Relaxed point defects in NaK3Se4Cu4 (P-3m1)

Each is one defect in a periodic cell, named by the atoms that it adds and removes. Nearby atoms may have rearranged, and its site needn't be the most stable one. Unless it was free, the lattice is the bulk crystal's, which may come from another functional.

One Se vacancy (Cu28K21Na7Se27, charge +2), relaxed in r2SCAN:
83
Lattice="8.2854 7.1754 0 -2.0714 10.7631 0 0 0 18.5479" pbc="T T T"
Na 2.056 3.572 0.041
Na 8.275 7.195 0.042
Na 6.225 10.747 0.042
Na 0.001 7.171 0.062
Na 4.147 7.164 0.061
Na 2.072 10.772 0.062
Na 4.146 14.345 0.055
Cu 0.011 4.768 1.941
Cu 4.152 4.767 1.936
Cu 2.083 8.358 1.934
Cu 6.225 8.357 1.944
Cu 0.01 11.946 1.942
Cu 4.158 11.944 1.937
Cu 6.225 15.536 1.933
Se -0.002 2.391 1.984
Se 2.069 5.976 1.983
Se 6.213 5.98 1.98
Se -0.003 9.571 1.98
Se 4.145 9.567 1.984
Se 2.069 13.153 1.982
Se 6.215 13.153 1.979
K -0.009 7.168 4.35
K 2.061 3.579 4.371
K 4.148 7.172 4.351
K 8.279 7.184 4.369
K 2.066 10.769 4.351
K 6.223 10.759 4.371
K 4.139 14.349 4.352
Se 2.067 8.366 6.744
Se 4.136 4.776 6.791
Cu 2.047 5.981 6.773
Cu 6.193 5.992 6.792
Cu -0.021 9.588 6.772
Cu 4.135 9.573 6.772
Se 4.144 11.955 6.796
Cu 2.054 13.162 6.793
Cu 6.199 13.168 6.791
Se 6.207 15.549 6.789
Cu -0.017 2.403 6.869
Se -0.007 4.776 6.866
Se 6.215 8.369 6.863
Se -0.006 11.961 6.866
K 4.078 7.149 9.079
K 0.005 7.239 9.067
K 2.116 10.718 9.074
K 4.142 14.351 9.128
K 2.114 3.612 9.187
K 6.168 10.781 9.183
K 6.212 17.888 9.179
Cu 4.244 4.846 11.71
Cu 0.006 5.467 11.711
Se 6.312 5.931 11.709
Se 2.182 5.979 11.708
Cu 5.648 8.067 11.711
Cu 2.033 8.325 11.708
Se -0.037 9.489 11.709
Se 4.036 9.618 11.707
Cu 0.578 11.643 11.712
Cu 4.067 11.942 11.709
Se 6.106 13.121 11.708
Se 2.117 13.265 11.708
Cu 6.251 15.447 11.708
K 2.122 3.611 14.23
K 6.167 10.781 14.233
K 6.215 17.88 14.24
K 4.08 7.147 14.338
K 0.011 7.239 14.35
K 2.123 10.712 14.344
K 4.146 14.347 14.29
Se -0.003 4.772 16.523
Se 6.218 8.366 16.525
Se -0.003 11.958 16.523
Cu -0.012 2.399 16.591
Se 4.141 4.772 16.597
Se 2.07 8.363 16.649
Se 4.149 11.951 16.594
Se 6.21 15.546 16.603
Cu 2.052 5.975 16.686
Cu 6.197 5.989 16.663
Cu -0.018 9.587 16.691
Cu 4.14 9.569 16.689
Cu 2.059 13.157 16.663
Cu 6.206 13.163 16.667

One Se vacancy (Cu28K21Na7Se27, charge +1, atomic moments summing to 0.4 μB), relaxed in r2SCAN:
83
Lattice="8.2854 7.1754 0 -2.0714 10.7631 0 0 0 18.5479" pbc="T T T"
Na 2.06 3.58 0.021
Na 0.001 7.171 0.031
Na 4.145 7.162 0.031
Na 8.276 7.19 0.022
Na 2.071 10.769 0.033
Na 6.218 10.753 0.023
Na 4.144 14.345 0.027
Cu 0.011 4.769 1.946
Cu 4.153 4.767 1.943
Cu 2.083 8.357 1.942
Cu 6.225 8.356 1.948
Cu 0.011 11.945 1.947
Cu 4.156 11.944 1.944
Cu 6.225 15.535 1.941
Se -0.001 2.392 1.995
Se 2.069 5.977 1.993
Se 6.212 5.978 1.992
Se -0.002 9.568 1.991
Se 4.143 9.566 1.994
Se 2.07 13.153 1.993
Se 6.214 13.155 1.992
K 2.064 3.582 4.394
K -0.006 7.171 4.384
K 4.145 7.172 4.384
K 8.281 7.18 4.394
K 2.066 10.765 4.384
K 6.218 10.759 4.393
K 4.139 14.35 4.386
Cu -0.017 2.404 6.849
Se 4.135 4.778 6.826
Cu 2.051 5.984 6.811
Cu 6.194 5.992 6.82
Se 2.067 8.366 6.793
Se 6.214 8.368 6.846
Cu -0.022 9.585 6.808
Cu 4.134 9.575 6.803
Se 4.144 11.956 6.819
Cu 2.053 13.165 6.821
Cu 6.199 13.167 6.818
Se 6.207 15.549 6.821
Se -0.005 4.779 6.852
Se -0.006 11.959 6.855
K 2.107 10.731 9.148
K -0.005 7.204 9.162
K 4.116 7.165 9.176
K 4.142 14.351 9.188
K 2.063 3.579 9.263
K 8.282 7.185 9.257
K 6.216 10.755 9.251
Cu 4.195 4.828 11.706
Cu -0.003 5.166 11.708
Se 2.125 5.977 11.706
Se 6.249 5.975 11.707
Cu 5.933 8.247 11.709
Cu 2.03 8.343 11.705
Se -0.049 9.491 11.706
Se 4.067 9.586 11.706
Cu 0.426 11.712 11.708
Cu 4.11 11.935 11.706
Se 6.148 13.143 11.708
Se 2.112 13.234 11.708
Cu 6.19 15.5 11.706
K 2.068 3.578 14.147
K 0 7.203 14.249
K 4.117 7.164 14.234
K 8.283 7.178 14.151
K 6.215 10.754 14.158
K 4.147 14.347 14.225
K 2.111 10.727 14.265
Se -0.001 4.774 16.534
Se 6.216 8.365 16.54
Se -0.002 11.957 16.533
Cu -0.013 2.399 16.591
Se 4.139 4.773 16.563
Cu 2.055 5.979 16.637
Cu 6.198 5.988 16.63
Se 2.069 8.363 16.6
Cu -0.018 9.582 16.644
Cu 4.137 9.571 16.647
Se 4.148 11.951 16.571
Cu 2.058 13.16 16.631
Cu 6.206 13.163 16.633
Se 6.21 15.546 16.572

One Se vacancy (Cu28K21Na7Se27, charge -1, atomic moments summing to 0.4 μB), loosely relaxed in r2SCAN:
83
Lattice="8.2854 7.1754 0 -2.0714 10.7631 0 0 0 18.5479" pbc="T T T"
Na -0.016 7.02 0.105
Na 4.239 7.249 0.079
Na 1.958 10.815 0.124
Na 4.16 14.346 0.058
Cu 0.001 3.732 1.852
Cu 4.248 4.899 1.938
Cu 2.033 8.34 1.936
Cu 7.038 8.856 1.852
Se 2.042 5.878 1.986
Se 6.344 6.116 1.98
Se 4.202 9.54 1.989
Se -0.064 9.61 1.992
Cu 4.059 11.953 1.962
Se 6.242 13.033 2.005
Se 2.008 13.257 1.988
Cu 6.22 15.445 1.968
Cu 1.26 1.647 2.147
K 0.001 7.101 4.326
K 4.184 7.216 4.331
K 1.967 10.818 4.309
K 6.208 10.749 4.414
K 4.148 14.362 4.356
K 2.144 3.655 4.474
K 6.21 17.85 4.493
Cu 2.062 6.007 6.847
Se 2.072 8.375 6.815
Cu 4.12 9.586 6.823
Se 4.141 11.962 6.833
Cu 6.2 13.168 6.845
Cu -0.003 2.406 6.852
Se 0.001 4.789 6.873
Se 4.148 4.793 6.87
Cu 6.201 5.997 6.867
Se 6.213 8.378 6.872
Cu -0.007 9.576 6.86
Se 0.009 11.957 6.919
Cu 2.065 13.172 6.867
Se 6.215 15.543 6.872
K 0 0.002 9.272
K 2.075 3.597 9.273
K 0.007 7.183 9.263
K 4.141 7.185 9.262
K 2.082 10.76 9.264
K 6.216 10.768 9.26
K 4.147 14.351 9.267
Se 0.005 2.396 11.694
Cu 0.018 4.775 11.7
Cu 4.16 4.774 11.697
Se 2.077 5.984 11.693
Se 6.218 5.983 11.694
Cu 2.089 8.363 11.694
Cu 6.232 8.36 11.7
Se 0.004 9.571 11.696
Se 4.148 9.571 11.693
Cu 0.018 11.95 11.699
Cu 4.161 11.949 11.7
Se 2.076 13.158 11.7
Se 6.22 13.158 11.692
Cu 6.231 15.538 11.696
K 0.011 7.189 14.139
K 4.131 7.172 14.14
K 2.067 10.755 14.146
K 6.234 10.755 14.143
K 4.141 14.362 14.132
K 0.006 0.015 14.156
K 2.063 3.579 14.159
Se 0 4.796 16.491
Se 4.149 4.781 16.513
Se 6.199 8.372 16.486
Se -0.009 11.954 16.543
Se 4.136 11.964 16.485
Cu 6.201 13.174 16.549
Se 6.212 15.545 16.508
Cu 2.067 5.998 16.598
Cu 6.199 5.996 16.58
Se 2.071 8.369 16.557
Cu -0.002 9.562 16.607
Cu 4.11 9.583 16.573
Cu 2.059 13.16 16.588
Cu -0.03 2.416 16.757
Na 2.18 3.615 18.52
Na -2.031 10.678 18.511
Na 6.067 10.841 18.469

One interstitial Se atom (Cu28K21Na7Se29, charge -2), relaxed in r2SCAN:
85
Lattice="8.2854 7.1754 0 -2.0714 10.7631 0 0 0 18.5479" pbc="T T T"
Na 0.003 7.182 0.037
Na 4.163 7.008 0.065
Na 6.048 10.831 0.074
Na -1.932 10.872 0.07
Se 2.076 13.157 0.642
Se 0.021 2.399 2.033
Cu -0.08 4.795 1.985
Se 2.078 5.905 2.036
Se 6.198 5.947 2.037
Cu 2.102 8.277 1.99
Cu 6.208 8.354 1.99
Se 0.071 9.631 2.038
Se 4.115 9.593 2.034
Se 6.15 13.205 2.035
Cu 6.296 15.616 1.989
Cu 3.764 12.145 2.147
Cu 4.125 4.338 2.152
Cu 0.377 12.199 2.155
Se 2.075 13.161 3.807
K 0.111 0.107 4.414
K 4.168 7.022 4.417
K 6.063 10.817 4.411
K -0.002 7.18 4.461
K 1.674 3.787 4.562
K 2.085 10.327 4.56
K 4.514 14.596 4.553
Cu 2.066 13.164 6.307
Cu -0.027 2.402 6.941
Cu 6.202 6.004 6.937
Se 6.212 8.371 6.851
Cu 4.14 9.565 6.942
Se -0.03 4.8 7.017
Se 4.154 4.794 6.979
Cu 2.075 5.968 6.967
Se 2.067 8.337 7.013
Cu -0.01 9.603 6.966
Se 4.147 11.941 6.972
Se -0.019 11.965 6.975
Cu 6.18 13.161 6.971
Se 6.242 15.557 7.015
K 2.138 3.55 9.257
K 0.004 7.173 9.337
K 4.161 7.177 9.307
K 8.277 7.185 9.305
K 6.212 10.746 9.311
K 2.073 10.83 9.259
K 4.085 14.313 9.259
Se 0.011 2.389 11.699
Cu 0.029 4.766 11.708
Cu 4.16 4.77 11.713
Se 2.08 5.98 11.715
Se 6.218 5.975 11.7
Cu 2.089 8.364 11.708
Cu 6.234 8.356 11.703
Se 0.003 9.566 11.714
Se 4.147 9.569 11.701
Cu 0.02 11.941 11.713
Cu 4.164 11.946 11.715
Se 2.078 13.152 11.707
Se 6.222 13.151 11.715
Cu 6.226 15.527 11.707
K 2.106 3.573 14.137
K 0.003 7.176 14.132
K 4.153 7.222 14.118
K 8.244 7.154 14.118
K 6.262 10.729 14.115
K 2.073 10.786 14.136
K 4.127 14.333 14.139
Se 4.156 4.835 16.32
Se -0.049 11.941 16.319
Se 4.19 11.917 16.316
Cu -0.022 2.406 16.537
Se 0.007 4.794 16.495
Cu 2.082 5.993 16.522
Cu 6.208 6.008 16.536
Se 2.061 8.368 16.504
Cu -0.029 9.591 16.52
Cu 4.144 9.559 16.533
Cu 6.202 13.148 16.522
Se 6.221 15.536 16.507
Se 6.219 8.372 16.568
Cu 2.073 13.161 16.785
Na 1.852 3.697 18.5
Na 2.074 10.523 18.504
Na 4.341 14.508 18.515

One interstitial Se atom (Cu28K21Na7Se29, charge -1, atomic moments summing to 0.8 μB), relaxed in r2SCAN:
85
Lattice="8.2854 7.1754 0 -2.0714 10.7631 0 0 0 18.5479" pbc="T T T"
Na 0.003 7.182 0.027
Na 4.157 7.027 0.056
Na 6.072 10.816 0.064
Na -1.962 10.855 0.058
Se 2.083 13.156 0.69
Se 0.027 2.391 2.027
Cu -0.078 4.791 1.982
Se 2.078 5.907 2.033
Se 6.191 5.945 2.031
Cu 2.104 8.279 1.987
Cu 6.209 8.352 1.982
Se 0.069 9.63 2.034
Se 4.12 9.599 2.031
Se 6.151 13.197 2.034
Cu 6.294 15.612 1.986
Cu 3.799 12.132 2.145
Cu 0.346 12.189 2.149
Cu 4.123 4.369 2.152
Se 2.075 13.16 3.724
K 0.084 0.088 4.42
K 4.166 7.056 4.424
K 6.092 10.801 4.421
K -0.002 7.181 4.469
K 1.672 3.795 4.564
K 2.083 10.321 4.56
K 4.519 14.596 4.555
Cu 2.061 13.167 6.343
Cu -0.031 2.405 6.926
Se 4.152 4.79 6.91
Cu 6.204 6.004 6.92
Se 6.212 8.37 6.859
Cu 4.137 9.565 6.925
Se 4.144 11.945 6.904
Se -0.014 11.967 6.905
Se -0.035 4.8 7.012
Cu 2.066 5.968 6.953
Se 2.071 8.333 7.005
Cu -0.004 9.601 6.95
Cu 6.18 13.17 6.955
Se 6.245 15.564 7.01
K 0.002 0.015 9.31
K 2.13 3.554 9.264
K 0.004 7.174 9.347
K 4.162 7.166 9.311
K 2.075 10.824 9.264
K 6.202 10.752 9.315
K 4.091 14.318 9.265
Se 0.01 2.391 11.704
Cu 0.026 4.766 11.71
Cu 4.162 4.769 11.715
Se 2.081 5.978 11.717
Se 6.219 5.975 11.705
Cu 2.09 8.362 11.71
Cu 6.234 8.356 11.707
Se 0.005 9.567 11.716
Se 4.147 9.567 11.705
Cu 0.02 11.942 11.714
Cu 4.163 11.945 11.716
Se 2.078 13.153 11.713
Se 6.22 13.152 11.717
Cu 6.228 15.529 11.709
K 2.093 3.577 14.127
K 0.004 7.175 14.117
K 4.154 7.204 14.113
K 8.26 7.163 14.113
K 6.244 10.74 14.111
K 2.075 10.776 14.129
K 4.135 14.34 14.13
Se 4.154 4.821 16.387
Se -0.038 11.949 16.387
Se 4.18 11.925 16.386
Se -0.001 4.792 16.501
Cu 2.072 5.99 16.538
Se 2.065 8.361 16.508
Cu -0.02 9.592 16.538
Cu 6.202 13.157 16.539
Se 6.226 15.543 16.509
Cu -0.028 2.408 16.556
Cu 6.21 6.008 16.555
Se 6.217 8.371 16.566
Cu 4.141 9.559 16.554
Cu 2.07 13.164 16.794
Na 1.843 3.703 18.501
Na 2.079 10.504 18.505
Na 4.366 14.514 18.511

One interstitial K atom (Cu28K22Na7Se28, charge +1), relaxed in r2SCAN:
85
Lattice="8.2854 7.1754 0 -2.0714 10.7631 0 0 0 18.5479" pbc="T T T"
Cu 0 11.956 0.804
Se 0.015 2.396 1.843
Se -0.009 9.589 1.85
Se 2.062 13.134 1.844
Cu 4.131 4.744 1.912
Cu 0.005 4.782 1.925
Cu 6.251 8.349 1.918
Cu 2.077 8.395 1.916
Cu 4.166 11.951 1.928
Cu 6.226 15.533 1.922
Se 2.069 6.021 1.993
Se 6.179 5.959 1.995
Se 4.18 9.558 1.998
Se 6.215 13.161 2.047
K -0.004 11.973 3.795
K -0.039 7.249 4.415
K 4.142 7.178 4.437
K 6.29 10.76 4.418
K 4.095 14.282 4.415
K 2.055 4.065 4.515
K 7.891 6.929 4.515
K 2.469 10.539 4.517
Cu -0.009 2.411 6.848
Cu -0.029 9.583 6.847
Cu 2.052 13.157 6.844
Se -0.009 4.794 6.897
Se 4.131 4.779 6.901
Cu 2.046 6.027 6.948
Cu 6.169 5.971 6.944
Se 2.069 8.378 6.903
Se 6.218 8.364 6.9
Cu 4.161 9.567 6.947
Se -0.005 11.955 6.898
Se 4.151 11.956 6.892
Cu 6.196 13.167 6.88
Se 6.202 15.535 6.895
K 2.07 3.582 9.341
K -0.013 7.186 9.342
K -2.067 10.761 9.342
K 2.071 10.766 9.34
K 6.231 10.766 9.342
K 4.14 14.333 9.34
K 4.144 7.174 9.358
Se 0.008 2.389 11.745
Cu 0.02 4.77 11.741
Cu 4.16 4.767 11.742
Se 2.075 5.978 11.733
Se 6.22 5.977 11.735
Cu 2.089 8.36 11.741
Cu 6.236 8.355 11.742
Se 0.005 9.57 11.746
Se 4.148 9.568 11.736
Cu 0.019 11.945 11.746
Cu 4.162 11.943 11.742
Se 2.075 13.152 11.745
Se 6.22 13.154 11.732
Cu 6.231 15.533 11.743
K -0.001 7.184 14.132
K 4.148 7.176 14.113
K 6.232 10.761 14.132
K 4.142 14.338 14.132
K 2.071 3.563 14.162
K -2.048 10.77 14.164
K 2.059 10.776 14.165
Se 0.003 4.79 16.532
Se 4.13 4.779 16.513
Cu 2.057 6.021 16.542
Cu 6.178 5.969 16.545
Se 2.082 8.382 16.526
Se 6.223 8.355 16.526
Cu 4.165 9.568 16.545
Se 4.155 11.954 16.536
Se 6.209 15.54 16.526
Cu 6.208 13.167 16.584
Cu -0.015 2.409 16.681
Cu -0.013 9.571 16.684
Cu 2.068 13.162 16.68
Se 0.001 11.955 16.845
Na 2.063 3.85 18.482
Na 8.066 7.03 18.487
Na -0.003 7.166 18.527
Na 4.143 7.17 18.504
Na 2.3 10.645 18.491
Na 6.212 10.779 18.528
Na 4.158 14.341 18.526

One interstitial Na atom (Cu28K21Na8Se28, charge +1), relaxed in r2SCAN:
85
Lattice="8.2854 7.1754 0 -2.0714 10.7631 0 0 0 18.5479" pbc="T T T"
Na 0 7.171 0.013
Na 6.214 10.769 0.015
Na 4.152 14.341 0.013
Cu -0.002 11.953 0.856
Cu 4.132 4.733 1.95
Se 0.049 2.369 1.973
Cu 0.005 4.764 1.961
Se 2.067 6.015 2.012
Se 6.182 5.954 2.01
Cu 6.255 8.349 1.954
Cu 2.076 8.391 1.95
Se -0.002 9.623 1.97
Se 4.181 9.56 2.013
Cu 4.157 11.958 1.961
Se 2.025 13.113 1.974
Se 6.217 13.16 2.045
Cu 6.24 15.538 1.958
Na -0.002 11.953 3.571
K -0.028 7.226 4.431
K 6.265 10.764 4.434
K 4.11 14.304 4.433
K 2.062 3.96 4.499
K 7.965 6.981 4.498
K 4.14 7.176 4.453
K 2.393 10.583 4.497
Se -0.007 11.96 6.517
Cu -0.015 2.411 6.78
Cu -0.023 9.587 6.773
Cu 2.052 13.159 6.774
Se -0.007 4.792 6.893
Se 4.127 4.78 6.91
Cu 2.046 6.023 6.931
Cu 6.172 5.973 6.93
Se 2.069 8.383 6.899
Se 6.216 8.365 6.898
Cu 4.155 9.574 6.931
Se 4.147 11.961 6.891
Cu 6.199 13.173 6.889
Se 6.206 15.545 6.901
K 2.067 3.569 9.301
K -0.009 7.188 9.328
K 4.144 7.178 9.346
K -2.055 10.77 9.299
K 2.056 10.777 9.301
K 6.228 10.766 9.328
K 4.139 14.337 9.328
Se 0.009 2.39 11.73
Cu 0.02 4.77 11.733
Cu 4.159 4.769 11.732
Se 2.075 5.978 11.728
Se 6.222 5.98 11.729
Cu 2.089 8.361 11.732
Cu 6.235 8.357 11.733
Se 0.005 9.573 11.73
Se 4.146 9.571 11.73
Cu 0.018 11.946 11.731
Cu 4.16 11.945 11.735
Se 2.072 13.153 11.73
Se 6.219 13.156 11.732
Cu 6.232 15.536 11.734
K -0.001 7.184 14.135
K 4.148 7.177 14.117
K 6.229 10.762 14.135
K 4.143 14.34 14.135
K 2.071 3.568 14.161
K -2.049 10.769 14.163
K 2.061 10.774 14.164
Se 4.129 4.776 16.532
Se 2.079 8.384 16.546
Se 6.225 8.355 16.546
Se 6.213 15.541 16.546
Se 0.003 4.787 16.555
Cu 2.057 6.02 16.564
Cu 6.179 5.968 16.565
Cu 4.163 9.568 16.566
Se 4.152 11.955 16.558
Cu 6.207 13.166 16.604
Cu -0.014 2.409 16.692
Cu -0.013 9.574 16.7
Cu 2.067 13.162 16.693
Se 0.001 11.956 16.898
Na 2.064 3.845 18.517
Na 8.068 7.027 18.519
Na 4.143 7.169 18.537
Na 2.297 10.647 18.523

Se in place of one K atom (Cu28K20Na7Se29, charge -1), relaxed in r2SCAN:
84
Lattice="8.2854 7.1754 0 -2.0714 10.7631 0 0 0 18.5479" pbc="T T T"
Na -0.064 7.232 0.022
Na 6.2 10.809 0.007
Na 4.203 14.4 0.029
Se 6.144 6.015 1.772
Se 0.07 9.603 1.775
Se -0.013 2.447 1.873
Cu -0.037 4.829 1.918
Cu 4.134 4.774 1.913
Cu 2.105 8.373 1.915
Cu 6.23 8.382 1.894
Cu -0.022 11.971 1.9
Se 2.067 6.002 1.991
Se 4.15 9.622 1.977
Cu 4.18 12.008 1.977
Se 2.061 13.173 2.003
Se 6.207 13.281 2.01
Cu 6.223 15.878 2.458
K 2.005 3.493 4.406
K -0.016 7.161 4.423
K 4.317 7.169 4.378
K 6.271 10.666 4.402
K 1.857 10.762 4.395
K 4.169 14.366 4.445
Se 6.265 17.006 4.616
Cu 6.685 6.095 6.479
Cu -0.416 9.616 6.501
Se 4.229 4.839 6.805
Cu 2.124 6.004 6.783
Se 1.964 8.395 6.766
Cu 4.058 9.53 6.803
Se 4.115 11.922 6.795
Cu 2.057 13.214 6.845
Cu -0.007 2.377 6.864
Se 0.031 4.768 6.856
Se 6.182 8.426 6.913
Cu 6.2 13.062 6.931
Se 0.013 11.997 6.964
Se 6.198 15.366 7.44
K 4.197 7.15 9.208
K 2.024 10.709 9.214
K 0.001 0.036 9.305
K 2.087 3.614 9.26
K 0.138 7.139 9.313
K 6.202 10.766 9.271
K 4.007 14.296 9.324
Se 0.003 2.397 11.716
Cu 0.017 4.773 11.716
Cu 4.161 4.769 11.73
Se 2.085 5.978 11.727
Se 6.216 5.981 11.717
Cu 2.099 8.358 11.712
Cu 6.229 8.359 11.707
Se 0.007 9.563 11.717
Se 4.144 9.566 11.693
Cu 0.012 11.94 11.712
Cu 4.152 11.941 11.71
Se 2.064 13.148 11.735
Se 6.214 13.15 11.711
Cu 6.231 15.526 11.682
K 0.004 0.004 14.133
K 2.064 3.593 14.137
K -0.003 7.194 14.127
K 4.152 7.187 14.132
K 2.07 10.769 14.134
K 6.216 10.772 14.128
K 4.149 14.368 14.131
Se -0.008 4.807 16.517
Se 4.132 4.805 16.509
Se 2.076 8.39 16.512
Se 6.213 8.393 16.505
Se 0.002 11.984 16.515
Se 4.142 11.984 16.527
Se 6.213 15.568 16.504
Cu -0.015 2.425 16.603
Cu 2.048 6.015 16.585
Cu 6.194 6.012 16.612
Cu -0.006 9.604 16.617
Cu 4.135 9.602 16.581
Cu 2.059 13.198 16.592
Cu 6.201 13.193 16.583
Na 2.05 3.619 18.544
Na 4.116 7.203 18.517
Na 2.115 10.824 18.535
Na 6.21 17.932 18.545

Se in place of one K atom (Cu28K20Na7Se29, charge -3), relaxed in r2SCAN:
84
Lattice="8.2854 7.1754 0 -2.0714 10.7631 0 0 0 18.5479" pbc="T T T"
Na -0.106 6.948 0.008
Na 4.086 7.143 0.003
Na 8.112 7.245 -0.001
Na 2.202 10.978 0.05
Na 2.03 3.463 0.102
Na 6.146 10.793 0.075
Na 4.21 14.414 0.105
Se 0.062 9.517 1.024
Se 6.094 5.987 1.841
Cu 2.042 8.375 1.782
Se -0.096 2.432 1.854
Cu 4.074 4.71 1.988
Cu -0.076 4.792 1.996
Se 2.018 5.986 2.031
Cu 6.148 8.361 1.963
Se 4.09 9.627 2.027
Cu 4.135 12.062 2.103
Se 1.948 13.102 2.105
Se 6.177 13.29 2.11
Cu -0.28 11.635 2.258
Cu 6.329 15.887 2.251
Se -1.136 10.168 4.125
K 1.935 3.342 4.473
K 4.27 7.124 4.491
K -0.026 7.173 4.47
K 6.235 10.67 4.456
K 2.017 10.775 4.461
K 4.279 14.729 4.59
Cu 7.82 7.25 5.813
Cu -0.237 9.656 6.552
Se -0.046 4.749 6.85
Se 4.057 4.776 6.827
Cu 2.012 5.972 6.802
Se 2.018 8.37 6.817
Cu 4.057 9.588 6.814
Se 4.095 11.963 6.845
Cu -0.009 2.349 6.915
Cu 6.177 13.138 6.918
Cu 2.017 13.198 6.907
Se 6.163 8.403 7.015
Se 0.011 11.982 7.213
Se 6.165 15.472 7.203
K 4.163 7.088 9.149
K 0.043 7.19 9.221
K 2.052 10.68 9.233
K 6.189 10.794 9.246
K 4.03 14.373 9.212
K 2.032 3.644 9.267
K 6.165 17.88 9.272
Se -0.02 2.382 11.734
Cu -0.01 4.765 11.731
Cu 4.138 4.754 11.724
Se 2.056 5.968 11.722
Se 6.196 5.964 11.731
Cu 2.078 8.342 11.71
Cu 6.213 8.342 11.708
Se -0.013 9.549 11.731
Se 4.129 9.551 11.699
Cu -0.007 11.93 11.706
Cu 4.131 11.93 11.716
Se 2.05 13.137 11.733
Se 6.192 13.14 11.733
Cu 6.211 15.512 11.706
K 2.043 3.581 14.138
K 4.148 7.15 14.125
K 6.19 10.741 14.136
K 4.116 14.334 14.137
K -0.017 7.206 14.166
K -2.041 10.726 14.172
K 2.018 10.724 14.172
Se 2.087 8.325 16.405
Se 6.185 15.531 16.444
Se -0.039 4.775 16.491
Se 4.121 4.768 16.508
Se 6.201 8.362 16.477
Se 4.119 11.941 16.518
Se -0.013 11.961 16.45
Cu -0.017 2.397 16.592
Cu 2.04 5.961 16.565
Cu 6.184 5.97 16.579
Cu 4.111 9.55 16.571
Cu 2.029 13.171 16.573
Cu 6.155 13.169 16.558
Cu 0.024 9.549 17.068

Se in place of one K atom (Cu28K20Na7Se29, charge -2, atomic moments summing to 0.8 μB), relaxed in r2SCAN:
84
Lattice="8.2854 7.1754 0 -2.0714 10.7631 0 0 0 18.5479" pbc="T T T"
Na 2.2 10.976 0.036
Na 2.033 3.466 0.085
Na 6.15 10.787 0.052
Na 4.204 14.409 0.084
Se 0.068 9.511 1.092
Cu 2.074 8.362 1.781
Se -0.09 2.427 1.889
Se 6.109 5.984 1.87
Cu 4.088 4.703 1.979
Cu -0.059 4.796 1.984
Se 2.038 5.978 2.014
Cu 6.155 8.36 1.961
Se 4.104 9.625 2.017
Cu 4.148 12.059 2.078
Se 1.962 13.098 2.106
Se 6.192 13.283 2.092
Cu -0.335 11.6 2.27
Cu 6.337 15.931 2.274
Se -1.156 10.173 4.15
K 0.01 7.163 4.433
K 6.233 10.683 4.433
K 2.042 10.776 4.433
K 1.959 3.377 4.465
K 4.273 7.123 4.481
K 4.217 14.643 4.537
Cu 7.774 7.025 5.93
Cu -0.164 9.648 6.565
Se -0.045 4.75 6.84
Se 4.065 4.789 6.826
Cu 2.016 5.976 6.8
Se 2.025 8.381 6.804
Cu 4.065 9.602 6.82
Cu -0.011 2.302 6.875
Se 4.098 11.983 6.853
Cu 6.187 13.141 6.853
Cu 2.019 13.208 6.902
Se 6.163 8.414 6.978
Se 6.164 15.518 7.092
Se 0.018 11.978 7.19
K 4.156 7.103 9.177
K 0.019 7.2 9.229
K 4.053 14.401 9.219
K 2.03 3.644 9.279
K 2.064 10.707 9.266
K 6.198 10.791 9.261
K 6.164 17.894 9.308
Se -0.023 2.387 11.731
Cu -0.012 4.77 11.725
Cu 4.133 4.759 11.722
Se 2.051 5.976 11.715
Se 6.191 5.971 11.73
Cu 2.073 8.347 11.71
Cu 6.208 8.348 11.715
Se -0.018 9.555 11.729
Se 4.124 9.557 11.702
Cu -0.008 11.936 11.712
Cu 4.13 11.938 11.712
Se 2.049 13.144 11.726
Se 6.19 13.149 11.712
Cu 6.207 15.52 11.715
K 2.041 3.58 14.138
K 4.127 7.158 14.131
K 6.183 10.749 14.132
K 4.113 14.338 14.136
K -0.02 7.207 14.17
K -2.051 10.732 14.174
K 2.013 10.726 14.177
Se -0.044 4.772 16.501
Se 4.114 4.769 16.517
Se 2.069 8.333 16.473
Se 6.187 8.365 16.489
Se 4.114 11.946 16.524
Se -0.021 11.96 16.487
Se 6.181 15.535 16.477
Cu -0.03 2.397 16.594
Cu 2.033 5.961 16.583
Cu 6.174 5.972 16.58
Cu 4.1 9.558 16.586
Cu 2.025 13.173 16.581
Cu 6.153 13.169 16.567
Cu 0 9.558 17.066
Na -0.099 6.953 18.536
Na 4.105 7.136 18.538
Na 8.104 7.247 18.523
